Relaxed crystal structures

TaNiB (Cmcm), relaxed in PBEsol:
{"group": "Cmcm", "cell": {"a": 3.253, "b": 13.167, "c": 3.045}, "sites": [["Ta", "4c", 0, 0.4011, 0.25], ["Ni", "4c", 0, 0.2042, 0.25], ["B", "4c", 0, 0.0355, 0.25]]}

TaNiPt (I4mm), relaxed in r2SCAN:
{"group": "I4mm", "cell": {"a": 3.27, "c": 8.191}, "sites": [["Ta", "2a", 0, 0, 0], ["Ni", "2a", 0, 0, 0.3439], ["Pt", "2a", 0, 0, 0.671]]}

TaNiBe (Imma), relaxed in r2SCAN:
{"group": "Imma", "cell": {"a": 4.727, "b": 4.662, "c": 6.524}, "sites": [["Ta", "4e", 0, 0.25, 0.3735], ["Be", "4a", 0, 0, 0], ["Ni", "4d", 0.25, 0.25, 0.75]]}

TaNiBe (P4/nmm), relaxed in r2SCAN:
{"group": "P4/nmm", "origin": 2, "cell": {"a": 3.591, "c": 5.703}, "sites": [["Be", "2a", 0.75, 0.25, 0], ["Ni", "2c", 0.25, 0.25, 0.2262], ["Ta", "2c", 0.25, 0.25, 0.6603]]}

WNiPt (Imm2), relaxed in r2SCAN:
{"group": "Imm2", "cell": {"a": 2.724, "b": 3.771, "c": 8.023}, "sites": [["W", "2a", 0, 0, 0], ["Ni", "2a", 0, 0, 0.3423], ["Pt", "2a", 0, 0, 0.673]]}

TaNiRh (I4mm), relaxed in r2SCAN:
{"group": "I4mm", "cell": {"a": 3.182, "c": 8.333}, "sites": [["Ta", "2a", 0, 0, 0], ["Ni", "2a", 0, 0, 0.3478], ["Rh", "2a", 0, 0, 0.6712]]}

TaNiRh (Ama2), relaxed in r2SCAN:
{"group": "Ama2", "cell": {"a": 4.496, "b": 4.516, "c": 8.307}, "sites": [["Ta", "4b", 0.25, 0.2415, 0], ["Ni", "4b", 0.25, 0.2296, 0.3464], ["Rh", "4b", 0.25, 0.2326, 0.6711]]}

VNiB (Cmcm), relaxed in r2SCAN:
{"group": "Cmcm", "cell": {"a": 3.043, "b": 12.726, "c": 2.934}, "sites": [["V", "4c", 0, 0.4061, 0.25], ["Ni", "4c", 0, 0.202, 0.25], ["B", "4c", 0, 0.0365, 0.25]]}

VNiPt (Imm2), relaxed in r2SCAN:
{"group": "Imm2", "cell": {"a": 2.667, "b": 3.62, "c": 7.97}, "sites": [["V", "2a", 0, 0, 0], ["Ni", "2a", 0, 0, 0.3439], ["Pt", "2a", 0, 0, 0.6718]]}

VNiRh (Imm2), relaxed in r2SCAN:
{"group": "Imm2", "cell": {"a": 2.71, "b": 3.46, "c": 7.958}, "sites": [["V", "2a", 0, 0, 0], ["Ni", "2a", 0, 0, 0.3403], ["Rh", "2a", 0, 0, 0.667]]}

VNiPt (Cmcm), relaxed in r2SCAN:
{"group": "Cmcm", "cell": {"a": 3.694, "b": 11.107, "c": 3.798}, "sites": [["V", "4c", 0, 0.0959, 0.25], ["Pt", "4c", 0, 0.4148, 0.25], ["Ni", "4c", 0, 0.7475, 0.25]]}

VNiPt (Ama2), relaxed in r2SCAN:
{"group": "Ama2", "cell": {"a": 4.32, "b": 4.553, "c": 7.899}, "sites": [["V", "4b", 0.25, 0.1959, 0], ["Ni", "4b", 0.25, 0.173, 0.3406], ["Pt", "4b", 0.25, 0.1881, 0.6723]]}
